Relaxed structures: P63mc Ru7B3(11-20) on P42/mnm ZnF2(100)

1 cell of Ru7B3(11-20) on 4 of ZnF2(100), with [0001] along [010]; the film is strained by −0.4% and −3.0% in the plane and +1.7% along its normal. The learned potential PET-MAD placed the film on the substrate, for up to three pairs of terminations. DFT then relaxed up to 6 Å on each side of the interface, with the rest of the substrate held and the rest of the film rigid, and the same atoms of each slab alone.

The interface (24 B, 64 F, 56 Ru and 32 Zn atoms), relaxed in r2SCAN+rVV10:
176
Lattice="0 4.683 0 -12.5281 0 0 0 0 48" pbc="T T F"
F -9.399 1.725 7.347
F -6.267 1.725 7.347
F -3.135 1.725 7.347
F -0.003 1.725 7.347
Zn -10.964 2.306 8.32
Zn -7.832 2.306 8.32
Zn -4.7 2.306 8.32
Zn -1.568 2.306 8.32
F -9.397 3.37 9.197
F -6.265 3.37 9.197
F -3.133 3.37 9.197
F -0.001 3.37 9.197
F -10.961 0.973 9.81
F -7.829 0.973 9.81
F -4.697 0.973 9.81
F -1.565 0.973 9.81
Zn -12.527 0.006 10.695
Zn -9.395 0.006 10.695
Zn -6.263 0.006 10.695
Zn -3.131 0.006 10.695
F -10.96 3.748 11.598
F -7.829 3.748 11.598
F -4.696 3.748 11.598
F -1.564 3.748 11.598
F -9.396 1.41 12.133
F -6.264 1.41 12.133
F -3.132 1.41 12.133
F 0 1.41 12.133
Zn -10.962 2.341 13.04
Zn -7.83 2.341 13.04
Zn -4.698 2.341 13.04
Zn -1.566 2.341 13.04
F -9.396 3.265 13.963
F -6.264 3.265 13.963
F -3.132 3.265 13.963
F 0 3.265 13.963
F -10.962 0.924 14.458
F -7.83 0.924 14.458
F -4.698 0.924 14.458
F -1.566 0.924 14.458
Zn -9.396 0 15.381
Zn -6.264 0 15.381
Zn -3.132 0 15.381
Zn 0 0 15.381
F -10.962 3.76 16.305
F -7.83 3.76 16.305
F -4.698 3.76 16.305
F -1.566 3.76 16.305
F -9.396 1.418 16.799
F -6.264 1.418 16.799
F -3.132 1.418 16.799
F 0 1.418 16.799
Zn -10.962 2.341 17.723
Zn -7.83 2.341 17.723
Zn -4.698 2.341 17.723
Zn -1.566 2.341 17.723
F -9.396 3.265 18.646
F -6.264 3.265 18.646
F -3.132 3.265 18.646
F 0 3.265 18.646
F -10.962 0.924 19.141
F -7.83 0.924 19.141
F -4.698 0.924 19.141
F -1.566 0.924 19.141
Zn -9.396 0 20.064
Zn -6.264 0 20.064
Zn -3.132 0 20.064
Zn 0 0 20.064
F -10.983 3.719 20.926
F -7.839 3.716 20.92
F -4.675 3.738 20.961
F -1.558 3.736 20.951
F -9.415 1.355 21.541
F -6.259 1.39 21.5
F -3.117 1.411 21.526
F -0.004 1.356 21.575
Zn -7.818 2.336 22.386
Zn -10.98 2.361 22.383
Zn -1.572 2.36 22.414
Zn -4.681 2.387 22.45
F -9.431 3.391 23.111
F -6.284 3.392 23.143
F -3.046 3.37 23.304
F -0.014 3.378 23.263
F -4.738 0.861 23.757
F -7.847 0.974 23.904
F -1.574 0.965 23.944
F -10.911 1.118 23.995
Zn -9.352 4.633 24.645
Zn -12.524 0.111 24.705
Zn -3.278 0.013 24.848
Zn -6.255 4.602 24.788
F -4.703 3.131 25.181
F -7.881 3.338 25.179
F -11.015 3.713 25.388
F -1.262 3.245 25.694
B -1.544 4.044 26.89
Ru -4.861 2.957 27.247
Ru -5.896 0.615 27.279
Ru -3.311 0.657 27.311
Ru -0.764 1.346 27.276
B -9.324 1.854 27.285
Ru -7.481 3.089 27.285
Ru -10.127 3.721 27.333
Ru -2.457 2.917 28.544
Ru -8.348 0.59 28.555
Ru -10.963 1.502 28.622
Ru -12.493 3.872 28.599
B -6.644 1.894 28.759
B -4.159 4.215 28.793
B -0.414 1.897 29.304
B -10.48 4.221 29.304
Ru -8.803 2.943 29.526
Ru -6.177 3.877 29.479
Ru -2.042 0.578 29.565
Ru -4.651 1.538 29.576
Ru -9.59 0.674 30.935
Ru -6.943 1.45 30.948
Ru -1.25 3.026 30.948
B -7.785 4.186 30.936
Ru -12.232 0.669 30.969
B -3.051 1.876 30.953
Ru -11.143 3.013 30.957
Ru -3.898 3.821 30.96
Ru -4.653 1.496 32.322
Ru -6.186 3.848 32.329
Ru -2.036 0.659 32.36
Ru -8.804 2.992 32.358
B -0.35 1.922 32.57
B -10.477 4.268 32.572
B -6.612 1.921 33.104
B -4.212 4.268 33.1
Ru -8.295 0.657 33.315
Ru -10.916 1.496 33.35
Ru -2.539 2.993 33.317
Ru -12.448 3.845 33.343
Ru -5.973 0.686 34.731
Ru -3.31 0.695 34.733
Ru -0.696 1.526 34.73
B -9.312 1.889 34.728
Ru -7.507 3.036 34.732
Ru -4.863 3.043 34.73
Ru -10.144 3.844 34.732
B -1.512 4.224 34.73
Ru -8.3 0.647 36.119
Ru -10.913 1.535 36.13
Ru -2.533 2.992 36.122
Ru -12.45 3.88 36.132
B -6.622 1.916 36.339
B -4.209 4.263 36.338
B -0.374 1.924 36.831
B -10.455 4.262 36.828
Ru -2.042 0.66 37.112
Ru -4.645 1.502 37.105
Ru -8.79 2.997 37.109
Ru -6.188 3.842 37.104
Ru -9.636 0.695 38.436
Ru -6.926 1.465 38.441
Ru -1.196 3.038 38.439
Ru -3.907 3.806 38.441
Ru -12.24 0.699 38.514
Ru -11.122 3.04 38.516
B -3.06 1.892 38.561
B -7.772 4.232 38.557
Ru -2.074 0.52 39.882
Ru -4.686 1.405 39.867
Ru -8.756 2.861 39.877
Ru -6.151 3.749 39.867
B -0.43 1.728 40.482
B -6.735 1.888 40.544
B -10.397 4.073 40.477
B -4.093 4.229 40.545
Ru -8.322 0.525 40.641
Ru -10.873 1.496 40.584
Ru -2.506 2.867 40.644
Ru -12.486 3.84 40.586

The strained slab of P63mc Ru7B3(11-20) alone (24 B and 56 Ru atoms), relaxed in r2SCAN+rVV10:
80
Lattice="0 4.683 0 -12.5281 0 0 0 0 26.88" pbc="T T F"
B -9.304 1.971 6.685
B -1.545 4.314 6.685
Ru -5.94 0.728 6.774
Ru -3.358 0.787 6.804
Ru -0.727 1.52 6.799
Ru -7.487 3.124 6.802
Ru -4.907 3.068 6.771
Ru -10.121 3.857 6.797
Ru -8.373 0.691 8.024
Ru -10.946 1.601 8.025
Ru -2.475 3.036 8.027
Ru -12.431 3.943 8.021
B -6.682 1.975 8.287
B -4.17 4.32 8.282
B -0.382 2.023 8.801
B -10.466 4.362 8.799
Ru -2.03 0.706 9.024
Ru -4.665 1.639 8.995
Ru -8.817 3.044 9.022
Ru -6.185 3.977 8.995
Ru -12.236 0.781 10.438
Ru -9.582 0.777 10.427
Ru -6.95 1.574 10.43
B -3.061 1.955 10.422
Ru -11.139 3.123 10.437
Ru -1.265 3.121 10.43
Ru -3.901 3.919 10.426
B -7.787 4.29 10.423
Ru -2.042 0.745 11.841
Ru -4.659 1.582 11.803
Ru -8.81 3.079 11.838
Ru -6.192 3.934 11.81
B -0.356 2.008 12.051
B -10.483 4.354 12.053
B -6.618 2.007 12.585
B -4.218 4.354 12.581
Ru -8.302 0.743 12.796
Ru -10.923 1.582 12.83
Ru -2.546 3.079 12.798
Ru -12.455 3.931 12.824
Ru -5.979 0.772 14.212
Ru -3.317 0.781 14.214
Ru -0.702 1.612 14.211
B -9.319 1.975 14.209
Ru -7.513 3.122 14.213
Ru -4.869 3.129 14.211
Ru -10.15 3.93 14.212
B -1.518 4.31 14.21
Ru -8.306 0.733 15.6
Ru -10.92 1.621 15.611
Ru -2.539 3.078 15.603
Ru -12.457 3.966 15.613
B -6.628 2.002 15.819
B -4.215 4.349 15.819
B -0.38 2.01 16.312
B -10.461 4.348 16.308
Ru -2.049 0.746 16.592
Ru -4.651 1.588 16.586
Ru -8.796 3.083 16.59
Ru -6.194 3.928 16.584
Ru -9.642 0.781 17.917
Ru -6.932 1.551 17.922
Ru -1.202 3.124 17.92
Ru -3.913 3.892 17.922
Ru -12.247 0.785 17.995
B -3.066 1.978 18.042
Ru -11.128 3.126 17.997
B -7.778 4.318 18.038
Ru -4.692 1.491 19.348
Ru -6.157 3.835 19.348
Ru -2.08 0.606 19.363
Ru -8.762 2.947 19.358
B -0.436 1.815 19.962
B -6.741 1.974 20.025
B -10.403 4.159 19.957
B -4.1 4.315 20.026
Ru -8.328 0.611 20.121
Ru -10.879 1.582 20.065
Ru -2.512 2.953 20.125
Ru -12.493 3.926 20.067

The interface (24 B, 64 F, 56 Ru and 32 Zn atoms), relaxed in r2SCAN+rVV10:
176
Lattice="0 4.683 0 -12.5281 0 0 0 0 48" pbc="T T F"
F -9.399 1.725 6.819
F -6.267 1.725 6.819
F -3.135 1.725 6.819
F -0.003 1.725 6.819
Zn -10.964 2.306 7.792
Zn -7.832 2.306 7.792
Zn -4.7 2.306 7.792
Zn -1.568 2.306 7.792
F -9.397 3.37 8.668
F -6.265 3.37 8.668
F -3.133 3.37 8.668
F -0.001 3.37 8.668
F -10.961 0.973 9.282
F -7.829 0.973 9.282
F -4.697 0.973 9.282
F -1.565 0.973 9.282
Zn -12.527 0.006 10.167
Zn -9.395 0.006 10.167
Zn -6.263 0.006 10.167
Zn -3.131 0.006 10.167
F -10.96 3.748 11.07
F -7.829 3.748 11.07
F -4.696 3.748 11.07
F -1.564 3.748 11.07
F -9.396 1.41 11.605
F -6.264 1.41 11.605
F -3.132 1.41 11.605
F 0 1.41 11.605
Zn -10.962 2.341 12.511
Zn -7.83 2.341 12.511
Zn -4.698 2.341 12.511
Zn -1.566 2.341 12.511
F -9.396 3.265 13.435
F -6.264 3.265 13.435
F -3.132 3.265 13.435
F 0 3.265 13.435
F -10.962 0.924 13.929
F -7.83 0.924 13.929
F -4.698 0.924 13.929
F -1.566 0.924 13.929
Zn -9.396 0 14.853
Zn -6.264 0 14.853
Zn -3.132 0 14.853
Zn 0 0 14.853
F -10.962 3.76 15.776
F -7.83 3.76 15.776
F -4.698 3.76 15.776
F -1.566 3.76 15.776
F -9.396 1.418 16.271
F -6.264 1.418 16.271
F -3.132 1.418 16.271
F 0 1.418 16.271
Zn -10.962 2.341 17.194
Zn -7.83 2.341 17.194
Zn -4.698 2.341 17.194
Zn -1.566 2.341 17.194
F -9.396 3.265 18.118
F -6.264 3.265 18.118
F -3.132 3.265 18.118
F 0 3.265 18.118
F -10.962 0.924 18.612
F -7.83 0.924 18.612
F -4.698 0.924 18.612
F -1.566 0.924 18.612
Zn -9.396 0 19.536
Zn -6.264 0 19.536
Zn -3.132 0 19.536
Zn 0 0 19.536
F -10.974 3.722 20.393
F -1.567 3.716 20.354
F -7.812 3.748 20.453
F -4.713 3.743 20.464
F -12.518 1.343 21.018
F -9.406 1.405 20.97
F -6.234 1.423 21.01
F -3.179 1.372 20.989
Zn -1.595 2.332 21.766
Zn -10.955 2.367 21.869
Zn -7.839 2.372 21.916
Zn -4.691 2.341 21.958
F -9.442 3.42 22.636
F -3.071 3.39 22.628
F -0.074 3.352 22.622
F -6.238 3.219 22.925
F -7.811 0.81 23.169
F -1.628 1.065 23.32
F -10.957 1.054 23.41
F -4.659 0.844 23.471
Zn -0.038 0.07 24.013
Zn -6.338 0.015 24.292
Zn -3.044 4.622 24.268
Zn -9.349 4.657 24.261
F -11.244 3.581 24.846
F -8.435 2.76 24.911
F -3.903 3.017 24.952
F -1.39 4.375 25.391
B -6.159 0.561 26.42
Ru -7.884 4.109 26.357
Ru -5.251 3.338 26.484
Ru -10.546 4.371 26.666
B -8.923 0.596 27.743
Ru -7.179 1.841 27.703
Ru -4.501 0.927 27.771
B -11.356 2.893 27.839
Ru -0.438 4.379 27.767
Ru -2.95 3.34 27.895
B -2.44 0.788 28.126
B -4.959 2.925 28.468
Ru -0.846 2.032 28.628
Ru -10.838 1.103 28.698
Ru -9.3 3.297 28.728
Ru -6.686 4.161 28.657
B -12.435 0.672 30.013
Ru -8.548 0.991 30.014
Ru -5.902 1.786 30.024
Ru -3.243 1.832 30.024
B -7.69 2.957 30.078
Ru -11.598 3.409 30.076
Ru -4.314 4.176 30.094
Ru -1.707 4.197 30.083
Ru -10.827 1.021 31.433
Ru -9.296 3.393 31.427
Ru -0.91 1.863 31.463
Ru -6.662 4.205 31.483
B -2.584 0.606 31.687
B -5.011 2.907 31.668
B -8.852 0.597 32.209
B -11.252 2.943 32.213
Ru -7.179 1.872 32.426
Ru -0.408 4.208 32.424
Ru -4.561 1.02 32.452
Ru -3.029 3.368 32.458
B -6.152 0.641 33.838
Ru -2.256 1.021 33.84
Ru -12.147 1.829 33.841
Ru -9.503 1.822 33.839
B -1.425 2.975 33.837
Ru -5.336 3.339 33.839
Ru -10.613 4.178 33.84
Ru -7.951 4.17 33.842
Ru -4.562 1.017 35.226
Ru -3.029 3.368 35.219
Ru -7.18 1.872 35.255
Ru -0.412 4.205 35.257
B -8.853 0.596 35.469
B -11.254 2.943 35.467
B -2.583 0.595 35.97
B -4.994 2.95 35.965
Ru -10.832 1.019 36.205
Ru -0.92 1.869 36.195
Ru -9.278 3.353 36.197
Ru -6.667 4.22 36.2
B -12.429 0.587 37.556
Ru -8.536 1.042 37.565
Ru -3.262 1.839 37.581
Ru -5.867 1.851 37.563
B -7.664 2.982 37.6
Ru -11.573 3.337 37.621
Ru -1.721 4.125 37.593
Ru -4.364 4.166 37.648
Ru -9.246 3.445 38.926
Ru -10.798 0.956 38.96
Ru -0.89 1.833 38.971
Ru -6.698 4.371 39.019
B -2.641 0.566 39.17
B -5.114 3.07 39.528
Ru -4.605 1.009 39.775
Ru -7.171 2.015 39.847
B -11.104 3.12 39.822
B -8.709 0.512 39.864
Ru -3.05 3.265 39.901
Ru -0.364 4.199 39.914
Ru -9.494 1.998 40.988
Ru -2.181 1.011 41.097
Ru -12.046 1.823 41.11
B -1.375 2.928 41.2

The strained slab of P63mc Ru7B3(11-20) alone (24 B and 56 Ru atoms), relaxed in r2SCAN+rVV10:
80
Lattice="0 4.683 0 -12.5281 0 0 0 0 28" pbc="T T F"
B -6.282 0.627 6.588
Ru -5.407 3.43 6.713
Ru -8.08 4.165 6.695
Ru -10.613 4.446 6.812
Ru -4.558 0.999 7.878
Ru -7.26 1.921 7.867
B -11.398 2.922 7.932
B -9.03 0.776 7.966
Ru -2.992 3.427 7.995
Ru -0.446 4.425 7.967
B -2.471 0.835 8.178
B -4.974 2.977 8.643
Ru -0.923 2.077 8.797
Ru -10.898 1.173 8.897
Ru -9.349 3.345 8.898
Ru -6.722 4.224 8.881
Ru -3.275 1.902 10.142
B -12.509 0.681 10.188
Ru -8.6 1.034 10.193
Ru -5.927 1.84 10.19
Ru -11.626 3.439 10.232
B -7.733 2.972 10.267
Ru -1.778 4.228 10.273
Ru -4.368 4.25 10.256
Ru -10.884 1.065 11.6
Ru -0.973 1.915 11.61
Ru -9.341 3.433 11.606
Ru -6.699 4.257 11.631
B -2.645 0.663 11.844
B -5.049 2.955 11.832
B -8.899 0.645 12.37
B -11.299 2.991 12.374
Ru -4.607 1.068 12.613
Ru -7.226 1.92 12.587
Ru -3.075 3.417 12.619
Ru -0.454 4.256 12.585
B -6.199 0.689 13.999
Ru -2.303 1.069 14.001
Ru -12.194 1.877 14.001
Ru -9.55 1.87 14
B -1.471 3.024 13.998
Ru -5.382 3.387 14
Ru -10.66 4.226 14.001
Ru -7.997 4.218 14.002
Ru -4.609 1.065 15.387
Ru -7.226 1.92 15.415
Ru -3.076 3.417 15.38
Ru -0.459 4.253 15.418
B -8.9 0.645 15.63
B -11.301 2.991 15.628
B -2.629 0.643 16.131
B -5.041 2.998 16.125
Ru -10.879 1.067 16.366
Ru -0.967 1.917 16.355
Ru -9.325 3.401 16.358
Ru -6.713 4.268 16.36
B -12.476 0.635 17.717
Ru -8.582 1.09 17.726
Ru -5.913 1.899 17.724
Ru -3.309 1.887 17.741
B -7.711 3.03 17.761
Ru -11.619 3.385 17.782
Ru -4.411 4.214 17.808
Ru -1.768 4.173 17.754
Ru -10.845 1.004 19.121
Ru -0.937 1.881 19.132
Ru -9.293 3.493 19.087
Ru -6.745 4.419 19.18
B -2.688 0.614 19.331
B -5.161 3.118 19.688
Ru -4.652 1.058 19.936
B -8.756 0.56 20.025
Ru -7.218 2.063 20.008
B -11.151 3.168 19.983
Ru -3.097 3.313 20.062
Ru -0.41 4.247 20.075
Ru -9.541 2.046 21.149
Ru -2.228 1.059 21.258
Ru -12.093 1.871 21.27
B -1.422 2.976 21.361

The interface (24 B, 64 F, 56 Ru and 32 Zn atoms), relaxed in r2SCAN+rVV10:
176
Lattice="0 4.683 0 -12.5281 0 0 0 0 48" pbc="T T F"
F -9.399 1.725 7.317
F -6.267 1.725 7.317
F -3.135 1.725 7.317
F -0.003 1.725 7.317
Zn -10.964 2.306 8.29
Zn -7.832 2.306 8.29
Zn -4.7 2.306 8.29
Zn -1.568 2.306 8.29
F -9.397 3.37 9.167
F -6.265 3.37 9.167
F -3.133 3.37 9.167
F -0.001 3.37 9.167
F -10.961 0.973 9.781
F -7.829 0.973 9.781
F -4.697 0.973 9.781
F -1.565 0.973 9.781
Zn -12.527 0.006 10.666
Zn -9.395 0.006 10.666
Zn -6.263 0.006 10.666
Zn -3.131 0.006 10.666
F -10.96 3.748 11.569
F -7.829 3.748 11.569
F -4.696 3.748 11.569
F -1.564 3.748 11.569
F -9.396 1.41 12.103
F -6.264 1.41 12.103
F -3.132 1.41 12.103
F 0 1.41 12.103
Zn -10.962 2.341 13.01
Zn -7.83 2.341 13.01
Zn -4.698 2.341 13.01
Zn -1.566 2.341 13.01
F -9.396 3.265 13.933
F -6.264 3.265 13.933
F -3.132 3.265 13.933
F 0 3.265 13.933
F -10.962 0.924 14.428
F -7.83 0.924 14.428
F -4.698 0.924 14.428
F -1.566 0.924 14.428
Zn -9.396 0 15.351
Zn -6.264 0 15.351
Zn -3.132 0 15.351
Zn 0 0 15.351
F -10.962 3.76 16.275
F -7.83 3.76 16.275
F -4.698 3.76 16.275
F -1.566 3.76 16.275
F -9.396 1.418 16.77
F -6.264 1.418 16.77
F -3.132 1.418 16.77
F 0 1.418 16.77
Zn -10.962 2.341 17.693
Zn -7.83 2.341 17.693
Zn -4.698 2.341 17.693
Zn -1.566 2.341 17.693
F -9.396 3.265 18.616
F -6.264 3.265 18.616
F -3.132 3.265 18.616
F 0 3.265 18.616
F -10.962 0.924 19.111
F -7.83 0.924 19.111
F -4.698 0.924 19.111
F -1.566 0.924 19.111
Zn -9.396 0 20.035
Zn -6.264 0 20.035
Zn -3.132 0 20.035
Zn 0 0 20.035
F -10.957 3.687 20.818
F -7.827 3.715 20.877
F -1.587 3.718 20.904
F -4.69 3.735 20.951
F -9.367 1.329 21.528
F -6.257 1.381 21.518
F -3.165 1.393 21.516
F -0.018 1.296 21.556
Zn -10.941 2.332 22.249
Zn -7.782 2.388 22.377
Zn -1.638 2.365 22.373
Zn -4.732 2.356 22.481
F -12.501 3.381 22.97
F -9.415 3.414 23.044
F -6.291 3.424 23.199
F -3.162 3.345 23.318
F -4.729 0.859 23.915
F -1.623 1.042 23.892
F -10.919 1.176 23.913
F -7.81 1.128 23.954
Zn -0.016 0.087 24.35
Zn -9.324 0.025 24.532
Zn -6.279 0.005 24.949
Zn -3.224 4.549 24.95
F -1.251 3.481 25.223
F -10.999 3.791 25.217
F -4.948 3.162 25.368
F -7.935 3.633 25.37
Ru -5.182 1.858 27.041
B -6.736 0.572 27.294
Ru -2.65 0.88 27.323
Ru -1.012 3.239 27.32
Ru -10.938 4.159 27.261
B -9.425 2.785 27.413
B -0.575 0.71 27.518
B -3.056 3.012 27.606
Ru -7.332 3.342 28.024
Ru -8.813 0.975 28.102
Ru -11.438 1.831 28.119
Ru -4.722 4.218 28.102
B -10.439 0.48 29.43
Ru -6.554 0.936 29.445
Ru -3.927 1.782 29.393
B -5.757 2.872 29.357
Ru -1.272 1.773 29.466
Ru -9.577 3.271 29.485
Ru -12.282 4.074 29.463
Ru -2.339 4.118 29.473
Ru -8.826 0.931 30.818
Ru -11.467 1.744 30.833
Ru -7.309 3.271 30.784
Ru -4.697 4.101 30.806
B -0.596 0.463 31.089
B -3.037 2.794 31.064
B -6.87 0.491 31.596
B -9.261 2.833 31.618
Ru -5.194 1.773 31.801
Ru -10.952 4.1 31.825
Ru -2.575 0.894 31.86
Ru -1.067 3.231 31.864
B -4.176 0.537 33.221
Ru -0.28 0.918 33.223
Ru -10.171 1.725 33.223
Ru -7.527 1.719 33.222
B -11.977 2.872 33.22
Ru -3.36 3.235 33.222
Ru -8.637 4.075 33.222
Ru -5.975 4.066 33.224
Ru -2.586 0.914 34.609
Ru -5.204 1.769 34.637
Ru -1.053 3.265 34.601
Ru -10.964 4.102 34.639
B -9.278 2.839 34.85
B -6.878 0.493 34.852
B -0.612 0.494 35.38
B -3.012 2.84 35.384
Ru -8.848 0.916 35.623
Ru -11.468 1.768 35.597
Ru -7.317 3.265 35.629
Ru -4.696 4.104 35.595
B -10.447 0.531 36.979
Ru -6.547 0.913 37.004
Ru -3.919 1.719 36.996
Ru -1.263 1.736 36.983
B -5.716 2.87 36.983
Ru -9.619 3.256 36.995
Ru -12.243 4.062 36.995
Ru -2.373 4.079 36.983
Ru -8.878 0.893 38.384
Ru -11.48 1.791 38.402
Ru -7.289 3.232 38.39
Ru -4.681 4.129 38.402
B -0.624 0.486 38.604
B -3.009 2.825 38.606
B -6.871 0.522 39.13
B -9.305 2.868 39.11
Ru -2.588 0.868 39.347
Ru -1.044 3.212 39.347
Ru -5.168 1.808 39.406
Ru -10.995 4.157 39.399
Ru -0.25 0.94 40.588
Ru -10.13 1.727 40.59
Ru -7.552 1.817 40.621
Ru -3.383 3.276 40.588
Ru -6.014 4.058 40.593
Ru -8.595 4.154 40.596
B -4.181 0.476 40.677
B -11.973 2.817 40.672

The strained slab of P63mc Ru7B3(11-20) alone (24 B and 56 Ru atoms), relaxed in r2SCAN+rVV10:
80
Lattice="0 4.683 0 -12.5281 0 0 0 0 26.88" pbc="T T F"
Ru -5.276 2.035 6.701
Ru -11.088 4.378 6.701
B -6.846 0.669 6.796
Ru -2.755 1.106 6.771
B -9.518 3.011 6.797
Ru -1.08 3.447 6.772
B -0.666 0.913 6.861
B -3.169 3.255 6.858
Ru -8.92 1.161 7.531
Ru -11.525 2.029 7.52
Ru -7.444 3.502 7.531
Ru -4.838 4.369 7.519
B -10.545 0.675 8.857
Ru -6.674 1.099 8.904
Ru -3.982 1.902 8.908
Ru -1.375 1.946 8.884
B -5.819 3.013 8.855
Ru -9.69 3.443 8.905
Ru -12.381 4.246 8.909
Ru -2.46 4.287 8.884
Ru -8.948 1.121 10.26
Ru -11.576 1.941 10.27
Ru -7.416 3.46 10.257
Ru -4.787 4.279 10.266
B -0.704 0.663 10.52
B -3.127 3.002 10.517
B -9.375 3.027 11.049
B -6.987 0.678 11.05
Ru -2.677 1.075 11.293
Ru -5.306 1.949 11.258
Ru -1.16 3.419 11.293
Ru -11.059 4.294 11.261
B -4.277 0.724 12.666
Ru -0.381 1.104 12.668
Ru -10.272 1.912 12.668
Ru -7.628 1.905 12.667
B -12.078 3.059 12.665
Ru -3.461 3.422 12.667
Ru -8.738 4.261 12.667
Ru -6.075 4.253 12.669
Ru -1.154 3.451 14.046
Ru -2.687 1.1 14.054
Ru -5.305 1.955 14.082
Ru -11.065 4.288 14.085
B -6.978 0.68 14.297
B -9.379 3.026 14.295
B -0.713 0.68 14.825
B -3.113 3.026 14.829
Ru -11.568 1.955 15.042
Ru -4.796 4.291 15.04
Ru -8.949 1.103 15.068
Ru -7.417 3.451 15.074
B -10.547 0.718 16.424
Ru -6.648 1.1 16.449
Ru -4.02 1.905 16.442
Ru -1.363 1.923 16.428
B -5.817 3.057 16.428
Ru -9.719 3.442 16.44
Ru -12.343 4.248 16.441
Ru -2.474 4.266 16.428
Ru -8.979 1.079 17.829
Ru -11.581 1.978 17.847
Ru -7.389 3.419 17.835
Ru -4.781 4.315 17.847
B -0.725 0.672 18.049
B -3.11 3.012 18.051
B -6.972 0.709 18.575
B -9.405 3.055 18.555
Ru -2.689 1.055 18.792
Ru -1.145 3.399 18.792
Ru -11.096 4.343 18.844
Ru -5.269 1.995 18.851
Ru -0.351 1.126 20.033
Ru -10.231 1.913 20.035
Ru -3.483 3.463 20.034
Ru -6.115 4.244 20.038
Ru -8.696 4.341 20.041
B -4.282 0.663 20.122
Ru -7.653 2.003 20.066
B -12.074 3.004 20.117
